Relaxed structures from a DFT study of an O vacancy near the interface of amorphous HfO2 on amorphous InGa3Zn2O8

They can include metastable forms and reference structures, such as a clean host or a free molecule. Learned potentials proposed many of the starting structures, and made any amorphous part.

A reaction's end (Ga30H2Hf40In10O159Zn20, charge +2), relaxed in r2SCAN:
261
Lattice="11 0 0 0 11 0 0 0 25.96" pbc="T T T"
O 6.245 8.366 0.017
Ga 0.799 4.77 0.203
O 0.633 1.312 0.458
Ga 1.779 9.325 0.579
O 4.452 5.72 0.722
O 4.221 10.958 0.7
O 0.496 8.012 0.806
O 10.24 5.762 0.903
O 3.418 8.429 0.911
Zn 4.722 1.822 1.141
In 9.766 2.4 1.124
O 7.682 9.947 1.302
O 7.19 5.742 1.552
O 1.789 5.478 1.668
Zn 7.29 0.825 1.766
Zn 7.054 7.882 1.76
In 9.763 9.768 1.842
O 1.015 10.32 1.963
Zn 5.695 4.544 2.059
Ga 4.488 9.729 2.118
Ga 1.386 1.262 2.203
O 6.213 2.584 2.172
O 3.126 1.994 2.267
Ga 0.481 6.738 2.259
O 8.983 7.727 2.293
O 0.571 3.034 2.399
O 9.329 0.815 2.482
O 8.868 3.676 2.545
Ga 8.852 5.556 2.501
In 3.432 6.735 2.47
Zn 2.609 3.829 2.716
O 5.233 8.027 2.836
O 5.748 0.017 3.001
O 1.677 7.813 3.156
O 4.235 4.883 3.364
O 10.531 5.784 3.542
O 3.327 10.106 3.505
Zn 7.539 2.839 3.656
Ga 1.476 9.614 3.742
Zn 4.029 0.938 3.789
Ga 0.149 4.072 3.909
O 10.274 9.589 3.98
O 1.148 0.728 4.082
O 8.075 6.022 4.219
In 10.063 0.765 4.518
In 9.03 7.893 4.472
Ga 6.734 10.625 4.493
O 1.883 4.306 4.566
Ga 5.436 7.848 4.704
O 7.085 8.858 4.69
O 8.006 0.963 4.938
O 3.482 6.901 4.858
O 10.226 2.955 5.04
O 6.588 3.526 5.127
Ga 3.474 5.046 5.165
O 3.65 1.97 5.296
Ga 7.192 5.166 5.557
O 1.597 9.306 5.595
O 5.884 6.421 5.737
O 5.859 0.253 5.984
In 1.873 1.228 6.04
Ga 2.762 8.03 6.112
Zn 5.046 2.875 6.205
O 4.571 8.694 6.332
O 9.715 7.881 6.435
O 10.798 0.317 6.546
Zn 10.988 9.304 6.675
Ga 7.462 1.12 6.775
Ga 10.425 3.394 6.812
O 4.072 4.525 6.84
Ga 4.732 10.378 7.116
O 1.025 2.633 7.337
O 10.531 5.146 7.283
O 7.94 5.178 7.27
O 3.022 0.011 7.393
Zn 5.658 7.258 7.413
O 6.319 2.321 7.602
O 9.081 2.309 7.588
Ga 9.118 6.604 7.616
O 2.031 7.448 7.692
O 8.322 10.765 7.795
Ga 9.947 0.625 8.226
Zn 0.931 5.897 8.237
O 7.408 7.648 8.248
O 5.78 10.392 8.61
In 7.696 3.61 8.707
O 0.378 9.868 8.653
Ga 4.232 4.687 8.765
O 4.555 6.674 8.885
Ga 7.455 9.432 8.853
Ga 2.193 10.361 8.909
Zn 1.783 2.684 9.02
O 3.782 2.892 9.139
Zn 5.513 1.509 9.187
O 10.204 6.917 9.197
Ga 2.856 7.414 9.418
O 6.024 4.645 9.586
O 2.368 5.496 9.562
O 3.465 9.194 9.557
O 1.979 0.805 9.985
Ga 10.721 8.714 9.994
O 9.946 1.046 10.066
O 7.197 2.067 10.142
O 8.962 9.368 10.131
In 6.373 6.667 10.158
O 8.871 4.179 10.484
O 6.451 8.864 10.495
O 1.339 7.882 10.573
Ga 9.575 5.893 10.675
Ga 4.87 9.89 10.656
O 4.864 0.708 10.78
O 1.161 3.183 10.771
Ga 8.343 0.945 11.03
Zn 0.53 0.499 11.168
In 3.374 2.054 11.167
O 8.183 6.89 11.206
Ga 1.869 4.882 11.348
Zn 7.264 3.476 11.631
O 3.537 4.089 11.666
O 0.022 5.37 11.665
Ga 7.978 8.832 11.683
O 5.164 6.703 11.857
O 0.119 9.67 11.855
In 10.337 3.157 12
O 7.756 10.706 12.255
O 4.488 9.352 12.365
O 8.44 2.105 12.548
Ga 4.776 5.089 12.484
Ga 1.169 8.118 12.465
O 2.117 6.407 12.791
O 2.966 1.054 12.945
O 0.126 1.359 12.892
O 6.137 4 13.019
Zn 5.707 8.082 13.174
O 1.306 3.787 13.398
O 10.62 7.478 13.382
O 7.597 8.31 13.383
Zn 10.444 10.458 13.479
Zn 3.516 10.292 13.608
O 9.67 4.3 13.706
Hf 0.263 5.58 13.822
Hf 7.559 0.821 14.109
Hf 1.733 2.036 14.112
O 2.135 8.701 14.051
O 4.254 5.327 14.297
Zn 8.961 7.542 14.454
Hf 3.185 6.995 14.66
O 5.935 1.993 14.791
O 9.041 10.734 14.806
O 4.936 7.993 14.968
Hf 5.457 3.929 15.07
O 0.546 10.777 15.075
O 1.676 5.742 15.318
O 6.229 10.587 15.306
O 8.707 2.18 15.417
O 3.404 2.687 15.426
O 7.115 5.035 15.542
O 3.338 10.689 15.501
Hf 8.954 4.238 15.624
O 10.043 6.014 15.576
O 0.806 2.04 15.922
Hf 4.769 0.946 16.14
O 7.926 7.834 16.095
Hf 1.643 9.503 16.131
Hf 10.116 0.913 16.174
Hf 6.18 8.837 16.401
O 2.738 7.705 16.605
O 0.044 8.128 16.674
O 10.964 4.107 16.907
Hf 0.696 6.229 17.002
O 5.384 3.978 17.108
Hf 2.072 3.064 17.157
O 10.062 10.328 17.394
O 8.414 4.251 17.608
O 5.465 7.191 17.58
Hf 9.139 8.384 17.627
O 6.114 1.205 17.674
O 3.666 1.825 17.81
Hf 6.776 5.611 17.777
O 4.965 9.738 17.909
O 2.186 10.175 17.882
O 2.162 4.914 18.012
O 7.544 9.615 17.956
O 9.771 1.697 18.296
Hf 3.682 8.088 18.446
O 1.373 2.035 18.667
Hf 10.068 3.718 18.674
O 8.254 6.827 18.664
Hf 5.367 2.834 18.846
O 10.736 5.837 18.831
O 1.648 7.559 19.005
Hf 6.377 10.849 19.204
Hf 2.702 0.587 19.297
Hf 9.995 10.902 19.278
O 6.059 4.82 19.441
O 10.12 8.72 19.469
O 3.779 6.446 19.68
O 6.997 2.224 19.881
Hf 1.707 5.648 19.901
O 4.675 0.938 20.014
O 8.85 4.506 20.13
O 3.249 9.407 20.116
O 0.825 10.816 20.109
O 8.24 10.873 20.225
O 0.508 3.887 20.331
O 4.219 3.408 20.448
Hf 9.415 6.44 20.425
Hf 1.043 8.8 20.534
O 6.102 9.67 20.928
Hf 4.682 5.322 21.172
O 0.354 6.832 21.218
H 9.754 1.175 21.279
O 2.383 1.616 21.25
Hf 7.616 3.387 21.333
O 8.1 7.686 21.349
H 10.234 0.593 21.426
Hf 0.582 2.351 21.619
O 2.578 5.537 21.722
Hf 4.36 9.028 21.897
Hf 8.026 9.613 21.857
O 10.283 9.578 21.899
Hf 4.25 1.985 22.027
O 6.577 4.963 21.972
O 5.24 7.163 22.031
O 9.408 2.862 22.217
O 2.265 8.419 22.172
O 9.097 5.655 22.432
O 6.379 2.169 22.613
O 4.288 10.952 22.57
O 4.238 3.927 22.928
Hf 7.194 6.668 22.967
Hf 1.603 6.733 23.075
O 0.832 3.48 23.162
O 0.399 0.944 23.301
O 7.064 8.715 23.47
O 8.651 10.71 23.53
Hf 9.848 4.255 23.657
Hf 10.656 10.125 23.781
O 0.269 8.16 23.928
O 4.206 8.871 24.036
O 3.238 1.672 24.099
O 3.063 6.318 24.39
O 8.025 3.86 24.506
O 0.262 5.733 24.454
O 5.772 5.915 24.477
Hf 6.862 2.153 24.6
Hf 3.901 10.791 24.61
Hf 1.344 2.075 24.741
O 8.387 6.694 24.728
O 6.029 0.243 24.77
Hf 4.06 4.479 24.812
O 1.853 10.291 24.97
Hf 7.481 9.883 25.173
O 10.625 3.411 25.445
Hf 10.154 7.304 25.386
Hf 4.617 7.41 25.384
O 2.299 3.775 25.547
O 9.59 9.38 25.518
O 5.344 3.026 25.556
Zn 7.3 5.327 25.662
O 8.165 1.384 25.946

A reaction's end (Ga30H2Hf40In10O159Zn20, charge +2), relaxed in HSE06:
261
Lattice="11 0 0 0 11 0 0 0 25.96" pbc="T T T"
Ga 0.823 4.806 0.2
O 0.649 1.353 0.403
Ga 1.78 9.364 0.582
O 4.478 5.776 0.717
O 4.242 10.98 0.681
O 10.3 5.833 0.885
O 0.387 8.16 0.899
O 3.412 8.466 0.884
Zn 4.744 1.839 1.149
In 9.774 2.418 1.113
O 7.782 9.96 1.267
O 1.813 5.524 1.645
O 7.201 5.78 1.575
Zn 7.07 7.932 1.738
Zn 7.336 0.825 1.759
In 9.812 9.753 1.855
O 1.062 10.389 1.966
Zn 5.72 4.566 2.078
Ga 4.493 9.762 2.106
Ga 1.395 1.298 2.177
O 6.25 2.603 2.16
O 3.135 2.02 2.258
Ga 0.5 6.769 2.265
O 8.962 7.725 2.346
O 0.587 3.051 2.381
O 9.367 0.836 2.466
O 8.893 3.718 2.522
Ga 8.855 5.605 2.539
In 3.454 6.762 2.451
Zn 2.617 3.854 2.718
O 5.223 8.06 2.826
O 5.777 0.031 2.967
O 1.718 7.854 3.115
O 4.235 4.915 3.351
O 10.56 5.791 3.52
O 3.353 10.136 3.504
Zn 7.57 2.872 3.65
Ga 1.508 9.65 3.738
Zn 4.017 0.966 3.788
Ga 0.151 4.077 3.897
O 10.272 9.607 3.966
O 1.157 0.754 4.091
O 8.127 6.025 4.276
In 10.074 0.771 4.513
O 1.886 4.322 4.548
In 9.002 7.934 4.497
Ga 6.729 10.647 4.479
Ga 5.419 7.871 4.699
O 7.065 8.88 4.675
O 8.014 0.961 4.932
O 3.473 6.916 4.855
O 10.229 2.966 5.028
O 6.588 3.555 5.105
Ga 3.465 5.07 5.155
O 3.646 1.975 5.31
Ga 7.185 5.184 5.574
O 1.583 9.293 5.575
O 5.881 6.445 5.72
O 5.845 0.264 5.961
In 1.867 1.256 6.047
Ga 2.75 8.034 6.112
Zn 5.047 2.901 6.196
O 4.554 8.705 6.318
O 9.696 7.899 6.441
O 10.785 0.324 6.546
Zn 10.991 9.311 6.685
Ga 7.45 1.122 6.764
Ga 10.403 3.406 6.804
O 4.066 4.548 6.823
Ga 4.715 10.39 7.092
O 1.002 2.643 7.328
O 7.918 5.186 7.287
O 10.506 5.155 7.277
O 3 0.004 7.382
Zn 5.633 7.255 7.412
O 6.311 2.322 7.588
O 9.062 2.325 7.582
Ga 9.091 6.619 7.617
O 2.015 7.448 7.684
O 8.298 10.774 7.788
Ga 9.916 0.639 8.209
O 7.381 7.657 8.23
Zn 0.89 5.919 8.252
O 5.768 10.398 8.576
In 7.662 3.615 8.715
O 0.37 9.859 8.655
Ga 4.196 4.695 8.757
Ga 7.424 9.427 8.84
O 4.519 6.682 8.887
Ga 2.175 10.374 8.91
Zn 1.741 2.698 9.026
O 3.741 2.906 9.13
Zn 5.514 1.482 9.171
O 10.163 6.922 9.2
Ga 2.818 7.417 9.416
O 5.982 4.655 9.556
O 2.337 5.498 9.567
O 3.429 9.198 9.571
O 1.952 0.819 9.982
O 9.914 1.022 10.046
Ga 10.69 8.729 10.001
O 7.164 2.077 10.134
O 8.914 9.366 10.127
In 6.317 6.651 10.169
O 8.81 4.187 10.496
O 6.386 8.84 10.475
O 1.308 7.877 10.571
Ga 9.522 5.894 10.673
Ga 4.827 9.875 10.682
O 4.825 0.689 10.752
O 1.074 3.204 10.754
Ga 8.308 0.935 10.993
In 3.37 2.056 11.134
Zn 0.502 0.523 11.174
O 8.129 6.9 11.174
Ga 1.819 4.878 11.359
Zn 7.251 3.467 11.671
O 3.485 4.067 11.685
O 10.966 5.402 11.663
Ga 7.909 8.833 11.666
O 0.091 9.659 11.825
O 5.175 6.612 11.901
In 10.312 3.151 12.034
O 7.633 10.717 12.189
O 4.451 9.348 12.389
O 8.434 2.072 12.512
Ga 4.764 5.002 12.533
Ga 1.137 8.102 12.463
O 2.076 6.394 12.781
O 2.942 1.101 12.917
O 0.119 1.336 12.927
O 6.051 3.826 13.08
Zn 5.671 8.051 13.168
O 1.215 3.816 13.339
O 10.591 7.498 13.409
O 7.568 8.3 13.369
Zn 10.392 10.45 13.441
Zn 3.401 10.303 13.576
O 9.589 4.306 13.69
Hf 0.189 5.585 13.814
Hf 7.435 0.837 14.047
O 2.115 8.669 14.048
Hf 1.761 2.119 14.101
O 4.231 5.266 14.322
Zn 8.966 7.636 14.486
Hf 3.146 6.939 14.64
O 8.889 10.714 14.698
O 5.748 1.851 14.915
O 4.927 7.885 14.964
O 0.324 10.518 15.133
Hf 5.307 3.8 15.173
O 6.201 10.453 15.243
O 8.582 2.155 15.302
O 1.624 5.736 15.285
O 3.1 10.798 15.445
O 3.188 2.887 15.475
Hf 8.883 4.179 15.617
O 7.029 4.917 15.616
O 10.036 5.918 15.589
O 0.723 1.908 15.826
Hf 9.993 0.834 16.056
O 8.033 7.832 16.163
Hf 1.582 9.427 16.151
Hf 4.79 0.543 16.264
Hf 6.204 8.701 16.357
O 2.702 7.648 16.59
O 10.991 8.059 16.788
O 0.023 4.016 16.924
Hf 0.64 6.139 16.985
Hf 1.946 2.945 17.16
O 5.312 3.976 17.203
O 4.783 9.734 17.474
O 10.014 10.358 17.494
O 8.491 4.301 17.627
O 5.516 7.164 17.622
O 6.091 1.149 17.715
Hf 6.812 5.517 17.812
Hf 9.117 8.443 17.788
O 3.554 1.756 17.877
O 9.604 1.807 17.907
O 2.123 10.063 17.94
O 2.163 4.798 18.001
O 7.419 9.583 18.03
Hf 3.696 8.054 18.395
O 1.1 1.708 18.649
Hf 10.127 3.645 18.724
O 8.235 6.774 18.715
Hf 5.316 2.743 18.841
O 10.787 5.752 18.86
O 1.732 7.53 19.082
Hf 10.301 0.379 19.158
Hf 6.657 0.009 19.34
Hf 2.775 0.429 19.343
O 6.296 4.593 19.524
O 3.865 6.335 19.619
O 10.132 8.417 19.587
O 7.019 2.077 19.861
Hf 1.784 5.61 19.879
O 4.739 0.912 20.01
O 3.54 9.417 20.014
O 8.976 4.403 20.209
O 8.6 10.911 20.181
H 10.126 1.999 20.288
O 0.699 3.857 20.293
O 0.892 10.757 20.283
Hf 9.461 6.44 20.412
O 4.322 3.416 20.507
Hf 0.927 8.723 20.558
O 6.309 9.811 20.979
O 2.476 1.622 21.16
Hf 7.494 3.471 21.184
Hf 4.679 5.356 21.229
O 0.397 6.744 21.288
O 8.157 7.682 21.371
Hf 0.668 2.261 21.481
O 2.655 5.556 21.728
Hf 4.473 9.09 21.845
Hf 8.245 9.643 21.838
O 6.562 5.008 22.022
O 5.312 7.231 21.992
O 10.369 9.409 22.014
Hf 4.293 2.016 22.064
O 2.349 8.421 22.07
O 9.177 2.683 22.385
O 9.077 5.591 22.409
O 6.38 2.237 22.601
O 4.321 10.985 22.559
H 9.077 1.774 22.73
O 4.248 3.954 22.973
Hf 7.249 6.718 22.957
O 0.675 3.452 23.086
Hf 1.674 6.779 23.059
O 0.44 0.954 23.217
O 7.245 8.778 23.471
O 8.761 10.859 23.462
Hf 9.851 4.311 23.702
Hf 10.78 10.138 23.8
O 0.47 8.192 24.039
O 4.256 8.911 24.003
O 3.217 1.683 24.056
O 0.287 5.751 24.423
O 3.116 6.364 24.393
O 5.811 5.989 24.486
Hf 6.856 2.221 24.597
O 8.052 3.886 24.608
Hf 3.922 10.818 24.592
O 6.043 0.301 24.737
Hf 1.325 2.14 24.677
O 8.478 6.671 24.695
Hf 4.085 4.545 24.84
O 1.867 10.319 24.963
Hf 7.552 9.982 25.135
Hf 10.214 7.333 25.368
Hf 4.659 7.476 25.378
O 9.618 9.396 25.413
O 10.637 3.463 25.469
O 2.299 3.82 25.487
O 5.336 3.059 25.566
Zn 7.328 5.391 25.681
O 8.169 1.377 25.91
O 6.279 8.458 25.952

A reaction's end (Ga30H2Hf40In10O159Zn20, charge +2), relaxed in HSE06:
261
Lattice="11 0 0 0 11 0 0 0 25.96" pbc="T T T"
Ga 0.844 4.79 0.19
O 0.665 1.323 0.466
Ga 1.806 9.33 0.597
O 4.495 5.748 0.717
O 4.27 10.964 0.688
O 10.294 5.789 0.889
O 0.489 8.054 0.851
O 3.448 8.445 0.89
In 9.801 2.413 1.132
Zn 4.75 1.829 1.15
O 7.752 9.947 1.275
O 7.227 5.745 1.55
O 1.823 5.494 1.657
Zn 7.082 7.891 1.742
Zn 7.336 0.819 1.761
In 9.796 9.759 1.858
O 1.045 10.335 1.976
Zn 5.723 4.556 2.062
Ga 4.514 9.746 2.115
Ga 1.405 1.27 2.22
O 6.242 2.594 2.177
O 3.145 1.998 2.271
Ga 0.516 6.741 2.265
O 8.989 7.724 2.325
O 0.595 3.032 2.409
In 3.465 6.745 2.446
O 9.364 0.824 2.482
O 8.903 3.698 2.539
Ga 8.876 5.58 2.52
Zn 2.624 3.838 2.716
O 5.24 8.043 2.831
O 5.779 0.023 2.989
O 1.727 7.824 3.132
O 4.244 4.909 3.356
O 10.564 5.781 3.528
O 3.353 10.121 3.498
Zn 7.567 2.862 3.655
Ga 1.511 9.619 3.739
Zn 4.036 0.95 3.795
Ga 0.16 4.07 3.909
O 10.265 9.597 3.978
O 1.157 0.733 4.098
O 8.119 6.024 4.249
In 10.071 0.764 4.52
In 9.008 7.921 4.484
Ga 6.739 10.64 4.495
O 1.895 4.312 4.558
Ga 5.424 7.868 4.702
O 7.073 8.874 4.685
O 8.014 0.962 4.944
O 3.485 6.917 4.867
O 10.237 2.959 5.04
O 6.597 3.551 5.117
Ga 3.47 5.071 5.153
O 3.653 1.958 5.316
Ga 7.191 5.186 5.563
O 1.583 9.292 5.579
O 5.891 6.447 5.726
O 5.852 0.26 5.976
In 1.865 1.258 6.047
Ga 2.754 8.037 6.115
Zn 5.048 2.902 6.192
O 4.555 8.712 6.326
O 9.691 7.899 6.437
O 10.779 0.328 6.548
Zn 10.982 9.316 6.674
Ga 7.451 1.131 6.773
Ga 10.403 3.405 6.813
O 4.07 4.549 6.825
Ga 4.708 10.397 7.1
O 1.002 2.642 7.332
O 7.912 5.198 7.284
O 10.497 5.155 7.286
O 2.992 0.012 7.391
Zn 5.631 7.262 7.411
O 6.306 2.329 7.594
O 9.059 2.327 7.591
Ga 9.083 6.627 7.616
O 2.004 7.469 7.686
O 8.292 10.781 7.802
Ga 9.916 0.637 8.22
Zn 0.88 5.938 8.242
O 7.369 7.67 8.246
O 5.753 10.412 8.593
In 7.659 3.626 8.71
O 0.349 9.89 8.66
Ga 4.2 4.709 8.751
O 4.511 6.692 8.884
Ga 7.412 9.443 8.852
Ga 2.162 10.391 8.918
Zn 1.74 2.709 9.028
O 3.737 2.927 9.141
Zn 5.507 1.494 9.178
O 10.148 6.945 9.196
Ga 2.807 7.436 9.415
O 5.982 4.669 9.564
O 2.322 5.526 9.561
O 3.419 9.214 9.572
O 1.949 0.836 9.995
Ga 10.673 8.751 10
O 9.903 1.042 10.06
O 7.16 2.088 10.135
O 8.901 9.384 10.142
In 6.313 6.674 10.164
O 8.8 4.207 10.49
O 6.377 8.864 10.491
O 1.292 7.918 10.569
O 1.046 3.231 10.741
Ga 9.505 5.918 10.666
Ga 4.814 9.898 10.681
O 4.819 0.713 10.767
Ga 8.299 0.953 11.008
In 3.367 2.084 11.143
Zn 0.494 0.547 11.183
O 8.117 6.92 11.187
Ga 1.792 4.909 11.333
O 10.962 5.446 11.644
Zn 7.221 3.487 11.655
O 3.444 4.098 11.685
Ga 7.899 8.851 11.682
O 0.071 9.697 11.841
O 5.158 6.641 11.888
In 10.288 3.176 12.007
O 7.636 10.737 12.214
O 4.424 9.375 12.389
O 8.407 2.103 12.524
Ga 4.739 5.031 12.512
Ga 1.114 8.146 12.462
O 2.049 6.441 12.775
O 2.92 1.152 12.93
O 0.089 1.369 12.93
O 5.997 3.824 13.049
Zn 5.647 8.073 13.162
O 1.159 3.835 13.344
O 10.568 7.539 13.406
O 7.544 8.324 13.384
Zn 10.368 10.493 13.458
O 9.515 4.385 13.606
Zn 3.408 10.356 13.581
Hf 0.16 5.62 13.793
Hf 7.412 0.875 14.058
Hf 1.718 2.147 14.114
O 2.086 8.72 14.055
O 4.18 5.298 14.29
Zn 8.95 7.658 14.492
Hf 3.113 6.97 14.621
O 8.876 10.779 14.74
O 5.726 1.882 14.918
O 4.889 7.93 14.954
Hf 5.229 3.819 15.151
O 6.186 10.499 15.232
O 0.299 10.592 15.153
O 8.567 2.219 15.335
O 1.591 5.762 15.258
O 3.087 10.856 15.442
O 3.137 2.926 15.498
Hf 8.75 4.273 15.49
O 6.92 5.004 15.511
O 10.004 5.934 15.567
O 0.684 1.953 15.85
Hf 9.97 0.899 16.089
Hf 1.573 9.461 16.124
O 7.994 7.847 16.162
Hf 4.776 0.588 16.3
Hf 6.178 8.754 16.331
O 2.64 7.645 16.574
O 10.956 8.096 16.761
O 0.034 4.065 16.923
Hf 0.655 6.196 16.968
Hf 1.922 2.942 17.201
O 5.308 3.975 17.162
O 8.393 4.369 17.506
O 4.795 9.793 17.456
O 10.044 10.384 17.497
O 5.452 7.226 17.593
O 6.108 1.201 17.74
Hf 6.717 5.606 17.78
Hf 9.08 8.449 17.787
O 3.559 1.77 17.892
O 2.222 10.006 17.913
O 2.158 4.804 18.011
O 7.425 9.637 18.019
O 9.608 1.845 18.085
Hf 3.642 8.114 18.389
O 1.11 1.581 18.633
Hf 9.986 3.808 18.61
O 8.183 6.818 18.695
O 10.747 5.814 18.829
Hf 5.325 2.811 18.861
Hf 10.361 0.319 19.142
O 1.679 7.534 19.072
Hf 6.682 0.067 19.357
Hf 2.793 0.409 19.361
O 6.077 4.768 19.449
O 3.797 6.399 19.621
O 10.089 8.449 19.594
O 7.043 2.193 19.902
Hf 1.758 5.612 19.865
O 4.764 0.952 20.044
O 3.607 9.427 20.016
O 8.823 4.508 20.103
O 0.543 3.781 20.209
O 0.97 10.627 20.195
O 8.602 10.947 20.176
Hf 9.414 6.457 20.411
O 4.233 3.41 20.472
Hf 0.89 8.672 20.599
O 6.326 9.835 20.98
Hf 4.713 5.334 21.14
O 2.425 1.604 21.198
H 9.962 1.133 21.339
O 0.369 6.695 21.29
H 10.524 0.604 21.406
Hf 7.662 3.406 21.361
O 8.14 7.693 21.375
Hf 0.666 2.419 21.656
O 2.634 5.5 21.693
Hf 4.498 9.057 21.848
Hf 8.226 9.637 21.854
Hf 4.289 1.99 22.033
O 6.596 4.967 21.971
O 5.325 7.191 21.974
O 10.386 9.477 22.005
O 2.371 8.365 22.05
O 9.489 2.873 22.201
O 9.079 5.612 22.412
O 6.424 2.18 22.615
O 4.323 10.958 22.562
O 4.281 3.915 22.941
Hf 7.244 6.68 22.956
Hf 1.696 6.731 23.053
O 0.893 3.534 23.192
O 0.474 0.976 23.328
O 7.195 8.741 23.455
O 8.765 10.743 23.533
Hf 9.889 4.277 23.663
Hf 10.781 10.136 23.845
O 0.442 8.175 23.991
O 4.263 8.873 24.005
O 3.276 1.663 24.101
O 0.314 5.742 24.436
O 3.137 6.315 24.377
O 8.071 3.854 24.496
O 5.823 5.935 24.474
Hf 6.898 2.162 24.607
Hf 3.952 10.784 24.599
O 8.473 6.68 24.706
O 6.082 0.247 24.754
Hf 1.396 2.102 24.77
Hf 4.119 4.492 24.808
O 1.893 10.301 24.99
Hf 7.556 9.899 25.143
Hf 10.232 7.308 25.372
Hf 4.666 7.428 25.377
O 10.669 3.428 25.458
O 9.66 9.378 25.498
O 5.388 3.037 25.564
O 2.354 3.794 25.555
Zn 7.36 5.349 25.654
O 6.299 8.383 25.95
O 8.2 1.41 25.954
